Relaxed structures: amorphous W70Si19Ti11

A learned potential made each cell by melting and quenching, and DFT then relaxed it at 0 K.

A cell of the glass, with its volume free (19 Si, 11 Ti and 70 W atoms), relaxed in r2SCAN:
100
Lattice="11.6303 0 0 0 11.6303 0 0 0 11.6303" pbc="T T T"
W 9.901 7.712 0.277
W 10.964 0.684 0.382
Si 5.31 4.269 0.364
W 2.879 8.875 0.358
W 0.065 9.771 0.784
Ti 3.602 6.056 0.868
W 10.587 3.238 1.033
W 0.998 7.178 1.013
W 3.46 2.571 1.114
W 5.531 8.615 1.086
Ti 7.754 3.918 1.254
W 1.343 4.392 1.317
Ti 2.187 11.467 1.286
W 4.956 0.024 1.455
Ti 9.031 10.367 1.457
W 10.55 5.685 1.833
Si 7.283 1.002 1.993
Si 5.965 6.022 1.955
W 8.017 7.468 2.202
Si 9.647 1.408 2.473
W 0.987 1.833 2.565
W 5.534 2.911 2.646
Si 10.684 8.255 2.649
Si 3.531 7.759 2.671
W 6.771 10.166 2.734
W 1.477 9.104 2.98
W 11.028 10.943 3.141
Si 9.302 4.047 3.325
W 3.495 1.125 3.453
Si 2.616 3.558 3.491
W 4.108 10.105 3.514
W 4.12 5.512 3.603
W 1.184 6.437 3.56
W 0.071 3.968 4.041
W 5.74 7.854 3.969
W 6.926 5.131 4.093
W 8.746 8.967 4.141
Si 5.81 0.514 4.154
W 7.608 2.517 4.287
W 9.825 6.387 4.265
W 8.502 0.053 4.359
W 1.609 11.16 4.55
Si 11.199 1.589 4.582
Ti 11.439 8.652 5.124
W 4.739 2.827 5.19
Ti 2.933 7.937 5.29
W 1.971 2.009 5.542
W 6.472 10.087 5.671
W 2.549 4.633 5.871
W 7.394 7.163 5.862
W 9.154 4.383 5.972
W 0.189 5.774 5.96
W 5.082 5.825 6.022
Ti 3.974 11.245 6.044
W 10.98 11.51 6.238
Si 9.164 1.744 6.257
Si 8.973 9.859 6.397
W 6.637 1.055 6.549
Si 1.48 9.645 6.652
W 9.745 7.376 6.835
W 11.437 2.929 6.928
W 6.655 3.84 6.866
W 5.214 8.421 7.156
W 1.686 0.217 7.614
W 4.211 1.785 7.575
Si 3.303 6.712 7.613
Ti 0.675 7.46 7.913
W 10.761 9.734 8.133
Ti 4.263 4.266 8.215
W 7.523 5.888 8.218
W 1.45 4.895 8.31
W 10.372 5.172 8.269
W 8.32 11.615 8.295
Ti 7.582 8.949 8.443
W 5.36 10.795 8.426
W 8.785 2.859 8.503
W 1.931 2.396 8.823
W 2.941 9.485 8.752
W 10.861 0.886 8.928
Si 6.355 1.532 9.098
W 9.581 7.47 9.442
W 6.743 3.91 9.915
W 11.331 3.217 10.038
W 2.57 6.855 10.047
Ti 5.268 8.2 10.025
Si 4.869 5.71 10.122
W 0.49 8.587 10.215
W 1.241 11.166 10.238
W 3.828 1.18 10.312
W 9.692 10.304 10.435
W 0.079 5.832 10.532
W 2.735 4.143 10.727
W 9.152 4.808 10.702
W 6.748 11.005 10.705
W 8.685 1.613 10.843
Si 4.261 10.455 10.83
W 7.054 6.356 11.259
Si 7.71 8.777 11.256
Si 1.447 1.933 11.473
W 6.073 1.967 11.623

A cell of the glass, with its volume free (19 Si, 11 Ti and 70 W atoms), relaxed in r2SCAN:
100
Lattice="11.6209 0 0 0 11.6209 0 0 0 11.6209" pbc="T T T"
W 11.366 4.757 0.081
W 11.17 0.253 0.247
W 6.109 0.603 0.333
W 1.726 6.517 0.309
Si 11.209 7.908 0.286
W 1.348 9.803 0.458
Si 1.989 1.166 0.613
W 3.786 11.016 0.656
Si 7.245 5.729 0.809
W 2.291 3.777 1.016
W 8.692 1.22 1.073
W 3.512 8.263 1.116
Si 7.606 10.375 1.069
W 9.953 9.724 1.335
W 9.055 4.011 1.551
Ti 11.25 2.534 1.672
W 4.863 4.185 1.834
Si 6.773 2.645 1.893
W 7.642 7.979 1.993
W 4.19 1.551 2.055
W 9.889 6.521 2.054
W 5.334 6.819 2.238
Si 2.906 5.881 2.464
W 5.399 9.97 2.472
W 0.949 7.84 2.649
Si 0.373 10.375 2.691
W 0.393 5.095 2.847
W 1.519 1.015 2.953
Ti 9.983 0.193 3.113
W 2.813 10.408 3.346
W 6.783 0.497 3.357
Ti 7.189 5.325 3.48
W 2.622 3.384 3.714
W 8.49 2.486 3.809
W 7.933 9.806 3.762
W 3.66 8.045 3.899
W 5.633 3.016 4.174
Si 8.73 7.27 4.195
W 10.432 9.24 4.302
W 9.752 4.676 4.374
W 4.405 0.698 4.543
Ti 11.228 2.199 4.467
W 4.501 5.423 4.473
W 6.258 7.71 4.767
W 1.995 6.007 4.902
W 11.063 6.78 5.078
W 0.219 11.183 5.169
W 1.362 8.701 5.347
W 8.549 0.128 5.476
Ti 2.09 1.294 5.565
W 5.747 10.184 5.647
Si 7.513 3.924 5.665
Si 3.153 10.445 5.948
W 0.784 3.948 6.085
W 3.889 3.074 6.19
W 8.536 8.935 6.257
Ti 8.079 6.252 6.401
W 9.541 2.706 6.538
W 3.864 7.566 6.478
Ti 6.485 1.806 6.591
Si 0.088 1.595 6.882
Si 10.282 5.1 6.875
W 5.65 5.323 6.857
Si 3.076 5.097 7.372
W 11.143 8.674 7.425
W 1.005 6.428 7.452
W 9.963 10.991 7.503
W 4.119 0.773 7.567
W 1.276 11.018 7.64
W 6.375 8.008 7.702
W 6.925 10.941 7.866
Si 2.003 8.617 8.015
W 2.078 2.54 8.237
W 4.224 9.753 8.22
Si 8.583 1.292 8.345
Ti 7.972 3.92 8.375
W 9.477 6.831 8.49
Si 8.577 9.214 8.808
W 4.838 3.764 8.877
W 11.097 4.049 8.913
Ti 3.972 6.885 9.077
W 11.106 0.987 9.156
W 6.478 1.556 9.524
W 6.632 6.074 9.616
W 0.054 6.778 9.818
W 2.175 4.753 9.878
Si 4.579 11.596 9.94
W 11.046 9.796 9.953
W 1.997 11.61 10.028
Ti 6.221 9.698 10.292
Si 3.274 9.282 10.438
W 8.718 11.199 10.408
W 9.413 2.541 10.624
W 0.798 2.539 10.662
W 9.063 5.316 10.685
W 3.87 2.335 10.872
W 6.657 3.586 11.136
Ti 8.6 8.019 11.056
W 4.42 5.509 11.316
Si 5.869 7.622 11.539

A cell of the glass, with its volume free (19 Si, 11 Ti and 70 W atoms), relaxed in r2SCAN:
100
Lattice="11.6028 0 0 0 11.6028 0 0 0 11.6028" pbc="T T T"
Si 10.109 0.047 0.035
W 9.243 4.623 0.051
W 8.479 9.77 0.237
W 6.612 3.623 0.505
W 2.961 1.252 0.558
Si 1.482 5.383 0.674
Si 4.692 11.09 0.798
W 3.966 4.327 1.071
W 7.874 6.822 1.059
Ti 11.346 9.66 1.055
W 7.041 0.147 1.312
W 11.031 6.586 1.415
W 3.144 7.159 1.413
W 5.833 8.891 1.381
W 8.895 2.121 1.526
Ti 2.514 10.184 1.512
W 0.262 1.147 1.672
W 11.079 3.839 1.879
Si 2.013 3.08 2.015
Si 9.41 8.488 2.227
W 5.119 1.75 2.252
Ti 5.647 6.369 2.564
W 9.673 11.347 2.675
Si 5.997 3.918 2.914
W 8.44 4.658 2.925
W 1.529 5.399 3.141
W 1.53 8.328 3.231
Si 4.082 8.585 3.227
Si 0.55 10.738 3.155
W 7.615 9.844 3.444
W 2.546 1.043 3.483
W 4.947 10.934 3.559
Si 7.386 0.812 3.686
Si 10.964 7.195 3.743
W 3.692 3.704 3.936
W 9.722 2.259 4.006
W 8.432 6.992 4.148
W 0.793 2.828 4.204
Si 2.505 10.405 4.39
Ti 3.573 6.428 4.537
W 10.358 9.441 4.5
W 10.752 4.869 4.563
W 6.047 8.261 4.869
W 6.339 5.409 4.957
Si 4.465 1.502 5.09
Ti 6.719 2.761 5.196
W 0.261 0.295 5.345
W 0.969 6.978 5.522
W 8.974 0.071 5.551
Si 1.873 4.687 5.571
W 3.622 8.826 5.828
Si 8.155 9.255 5.941
W 6.235 11.256 5.942
W 8.792 4.611 6.12
W 10.093 7.277 6.32
W 2.213 2.305 6.439
W 10.623 2.338 6.47
W 1.151 9.369 6.502
W 4.158 4.318 6.613
Si 5.007 6.772 6.596
Ti 3.479 11.368 6.818
W 7.446 7.141 7.16
Ti 10.398 10.049 7.154
W 11.554 4.911 7.321
W 2.616 6.526 7.43
Ti 7.903 1.667 7.476
W 5.163 2.182 7.499
W 6.681 4.587 7.574
W 1.013 0.048 7.928
W 5.216 9.118 8.008
Si 5.676 0.031 8.413
W 7.976 10.47 8.381
Si 2.213 4.272 8.495
W 0.135 7.483 8.584
Si 9.248 8.373 8.647
Ti 9.366 5.935 8.68
W 2.586 8.878 8.715
W 0.395 2.587 8.759
W 10.138 0.613 8.924
W 9.375 3.396 8.892
W 3.035 1.82 9.047
W 5.006 6.641 9.023
Si 6.856 3.039 9.501
Ti 4.559 4.105 9.813
W 11.035 9.791 9.901
W 3.545 11.046 9.959
W 7.05 8.096 10.094
W 7.324 5.474 10.162
W 2.66 6.187 10.222
W 11.468 5.153 10.28
Ti 8.023 1.049 10.445
W 6.242 10.487 10.514
W 0.949 0.238 10.698
W 5.305 1.544 10.896
W 4.177 8.695 10.926
W 1.842 3.272 10.977
W 9.792 7.544 10.984
W 10.642 2.417 11.061
W 1.166 7.988 11.324
W 5.302 6.32 11.591

A cell of the glass, with its volume free (19 Si, 11 Ti and 70 W atoms), relaxed in r2SCAN:
100
Lattice="11.6045 0 0 0 11.6045 0 0 0 11.6045" pbc="T T T"
W 3.984 1.527 0.156
W 6.847 2.963 0.378
Si 4.315 3.964 0.497
W 0.244 7.495 0.454
W 7.821 5.394 0.646
Si 0.34 4.835 0.779
Ti 8.942 7.942 0.774
W 10.653 10.282 0.825
Si 5.497 6.486 0.997
W 1.537 0.37 1.142
W 8.76 0.972 1.059
W 6.166 8.957 1.118
W 3.255 7.864 1.268
W 6.062 0.009 1.793
W 11.265 1.902 1.922
W 2.191 3.517 2.162
W 10.027 5.73 2.202
W 1.311 9.45 2.204
W 8.512 10.036 2.328
Si 3.484 0.837 2.535
Ti 9.138 3.222 2.477
W 4.819 2.847 2.632
Ti 1.171 6.277 2.674
W 4.092 9.995 2.723
Si 7.039 2.078 2.762
W 3.817 5.518 2.819
W 10.601 8.267 2.814
W 6.663 4.827 2.877
Ti 7.998 7.376 3.434
W 10.887 11.175 3.395
W 5.256 7.567 3.451
W 11.593 3.931 3.824
Si 6.522 9.869 3.793
W 8.209 0.412 4.073
W 2.581 7.955 4.125
Si 0.596 1.538 4.304
W 2.189 11.094 4.348
W 5.23 0.745 4.435
Si 9.082 4.805 4.452
Si 0.335 9.096 4.731
W 2.99 2.238 4.751
W 1.998 5.183 4.944
W 7.223 2.942 5.101
Ti 4.706 4.031 5.052
Ti 11.063 6.622 5.121
W 9.125 9.418 5.052
W 4.33 9.596 5.28
W 9.939 2.151 5.359
W 6.662 5.721 5.376
W 6.613 8.323 5.83
W 0.037 11.198 6.012
W 4.143 6.705 6.056
W 6.597 10.999 6.201
Si 8.723 7.154 6.259
W 1.416 1.716 6.742
Ti 11.448 4.085 6.735
W 2.016 8.759 6.733
W 9.178 11.477 6.709
W 8.635 4.635 6.918
W 3.124 11.356 6.914
W 4.878 1.956 7.047
W 2.723 4.145 7.195
W 10.816 8.736 7.164
Si 1.016 6.387 7.294
W 7.879 2.232 7.544
W 5.629 4.347 7.618
W 4.905 9.073 7.836
Ti 6.6 6.684 8.039
W 8.121 9.098 8.055
W 10.765 1.459 8.297
W 10.019 6.514 8.302
W 3.466 6.304 8.58
W 0.442 10.603 8.563
W 6.994 11.546 8.71
Si 1.115 2.94 8.846
Si 10.171 3.895 8.929
Si 2.867 9.804 9.08
Si 9.568 10.976 9.15
W 4.511 0.311 9.168
Si 6.083 2.506 9.445
Ti 3.555 3.327 9.547
Ti 1.15 7.798 9.453
W 7.887 4.493 9.591
W 0.841 5.18 9.685
W 2.039 0.693 9.79
W 8.612 1.66 10.031
W 10.267 8.784 10.095
Si 6.089 9.601 10.079
W 5.524 5.268 10.329
W 7.602 7.439 10.265
W 4.515 7.75 10.481
W 10.077 6.017 10.817
Si 11.098 0.872 11.012
Si 6.324 0.612 11.053
W 1.228 9.94 11.065
W 8.178 10.397 11.143
W 1.32 2.767 11.401
W 10.02 3.399 11.446
W 2.688 5.723 11.513
Ti 3.883 10.471 11.547

A cell of the glass, with its volume free (19 Si, 11 Ti and 70 W atoms), relaxed in r2SCAN:
100
Lattice="11.6077 0 0 0 11.6077 0 0 0 11.6077" pbc="T T T"
Ti 5.729 4.66 0.309
W 0.12 7.38 0.29
Ti 3.199 8.778 0.342
Ti 2.861 11.39 0.42
W 1.39 2.703 0.456
W 0.246 0.094 0.634
W 7.454 8.079 0.591
Si 3.946 2.25 0.784
Si 0.941 5.064 0.881
W 6.399 1.612 0.98
W 8.844 5.912 1.109
W 9.267 1.299 1.4
Si 4.571 6.749 1.397
Si 10.349 3.857 1.626
W 3.36 4.476 1.601
W 7.527 10.598 1.703
W 9.699 8.576 1.766
Si 5.447 9.136 1.943
W 2.181 6.828 2.128
W 0.707 9.153 2.125
W 7.774 3.554 2.376
Si 0.048 1.812 2.45
Ti 4.669 11.6 2.454
Ti 11.104 6.262 2.683
Ti 2.599 2.089 2.899
W 6.168 5.536 2.949
Si 1.677 11.382 2.855
W 5.194 2.828 3.004
W 3.212 9.377 3.232
Ti 10.491 11.212 3.224
W 1.007 4.148 3.348
W 7.477 0.96 3.483
W 7.479 7.987 3.456
W 9.875 2.793 3.942
W 8.644 5.652 4.061
W 4.808 7.533 4.081
W 10.601 8.418 4.249
W 3.822 5.016 4.29
W 5.883 10.257 4.302
Si 8.549 10.153 4.519
W 1.877 7.232 4.584
W 3.399 0.12 4.845
W 0.548 1.11 4.851
W 1.12 9.966 4.878
W 7.011 3.417 4.968
W 10.882 5.746 5.306
W 2.833 2.607 5.492
Ti 9.032 0.966 5.656
W 5.801 1.208 5.685
Si 0.083 3.346 5.718
W 6.655 5.996 5.741
W 1.959 5.017 6.088
W 8.873 7.976 6.068
Si 6.107 8.441 6.056
W 3.262 9.083 6.27
W 9.201 3.873 6.379
W 10.739 10.593 6.47
Ti 4.177 6.648 6.668
W 0.157 7.702 6.679
Si 4.881 10.81 6.788
W 7.589 10.27 6.988
W 1.884 0.183 7.052
W 4.621 3.981 7.084
W 7.478 2.002 7.563
Ti 11.212 1.754 7.722
Si 7.165 4.609 7.836
W 4.184 1.517 7.873
Si 2.046 2.928 7.888
W 0.034 4.705 7.897
Si 1.196 9.523 7.923
W 9.494 6.088 8.048
W 7.309 7.431 8.184
Si 2.598 5.384 8.523
W 5.26 8.949 8.512
W 9.135 0.106 8.582
W 9.992 8.969 8.574
W 6.162 0.011 8.766
W 2.871 7.852 8.94
W 9.178 3.318 9.051
W 5.125 5.706 9.088
W 3.369 10.597 9.205
Si 11.493 11.224 9.173
W 0.318 7.125 9.25
W 6.235 3.019 9.677
W 1.817 1.108 9.834
Si 0.593 3.283 9.778
W 7.708 9.527 9.945
W 3.565 3.504 10.025
W 7.684 5.62 10.195
Si 4.571 1.035 10.396
W 10.486 1.628 10.631
Si 9.5 7.483 10.559
W 1.087 9.565 10.565
W 7.784 0.708 10.67
W 10.571 4.996 10.694
W 5.379 7.639 10.767
Ti 2.972 6.097 11.015
W 5.57 10.424 11.268
W 9.863 10.329 11.371
W 8.342 3.363 11.505

A cell of the glass, with its volume free (19 Si, 11 Ti and 70 W atoms), relaxed in r2SCAN:
100
Lattice="11.6153 0 0 0 11.6153 0 0 0 11.6153" pbc="T T T"
W 4.456 2.549 0.16
W 8.713 9.016 0.187
W 4.239 10.997 0.324
W 6.971 4.373 0.486
W 1.82 6.942 0.704
W 0.08 2.984 0.858
W 6.581 1.2 0.96
W 1.671 10.302 0.964
Si 8.739 2.501 1.112
W 4.083 8.217 1.149
W 4.254 5.405 1.272
W 7.286 6.948 1.637
W 6.236 9.775 1.597
Si 8.398 11.199 1.669
W 9.532 4.816 1.761
Si 0.136 0.738 1.918
Si 2.687 3.384 1.851
W 10.636 10.088 1.853
Ti 2.754 0.895 2.062
W 10.16 7.376 2.063
Ti 0.893 5.142 2.464
Si 5.082 0.201 2.678
W 5.168 2.833 2.724
W 0.993 8.398 2.689
Si 6.081 5.228 3.128
W 10.183 2.513 3.289
W 7.708 3.373 3.349
W 8.179 9.22 3.338
W 3.458 9.911 3.273
W 5.615 7.738 3.491
W 2.963 6.814 3.643
W 7.399 0.667 3.686
W 1.197 2.406 3.757
W 1.091 10.927 3.852
W 10.063 0.042 3.995
W 8.524 6.465 3.958
W 3.51 4.274 4.217
W 3.59 1.216 4.479
W 10.476 9.095 4.641
W 5.756 10.283 4.621
W 11.609 6.782 4.678
W 9.984 4.51 4.86
Si 1.085 4.639 4.887
Si 1.748 8.635 5.062
Si 5.756 2.762 5.2
Si 4.999 6.159 5.451
W 4.233 8.479 5.728
Si 1.41 0.936 5.773
W 8.528 1.972 5.781
Ti 7.259 4.81 5.822
W 8.138 10.583 5.796
Ti 7.047 8.006 6.012
Si 6.316 0.592 6.176
Ti 11.236 2.588 6.214
W 2.575 6.299 6.38
W 2.668 10.533 6.354
W 2.229 3.259 6.596
W 10.655 11.291 6.729
Ti 9.336 6.495 6.753
W 4.017 1.148 7.029
W 4.696 4.301 7.068
W 0.17 5.311 7.116
W 0.291 8.23 7.051
Si 9.463 8.974 7.051
W 9.302 3.884 7.534
W 6.554 2.59 7.736
W 5.48 10.222 7.673
W 5.252 6.945 8.052
W 7.801 0.112 8.235
W 1.118 1.015 8.233
W 3.01 8.472 8.196
W 9.83 1.625 8.504
Si 0.921 10.097 8.453
Si 2.734 4.991 8.598
Ti 7.493 5.26 8.929
Ti 7.591 8.545 8.863
W 3.303 2.579 9.097
Ti 0.517 3.611 9.153
Si 10.259 5.395 9.167
W 10.228 7.745 9.167
W 9.972 10.331 9.207
W 3.069 11.093 9.288
W 1.124 6.728 9.403
W 5.233 0.846 9.762
W 5.083 4.428 9.959
W 5.008 9.189 10.132
Ti 7.327 2.341 10.235
W 3.685 6.735 10.332
Si 11.346 1.654 10.423
W 9.571 3.617 10.649
Si 2.415 8.896 10.66
W 7.075 10.761 10.672
W 6.219 6.891 10.865
W 2.052 1.278 11.086
W 2.313 4.408 11.149
W 8.865 6.441 11.142
Si 11.545 11.004 11.053
W 9.305 0.554 11.167
Ti 11.428 8.452 11.38
W 11.367 5.539 11.49
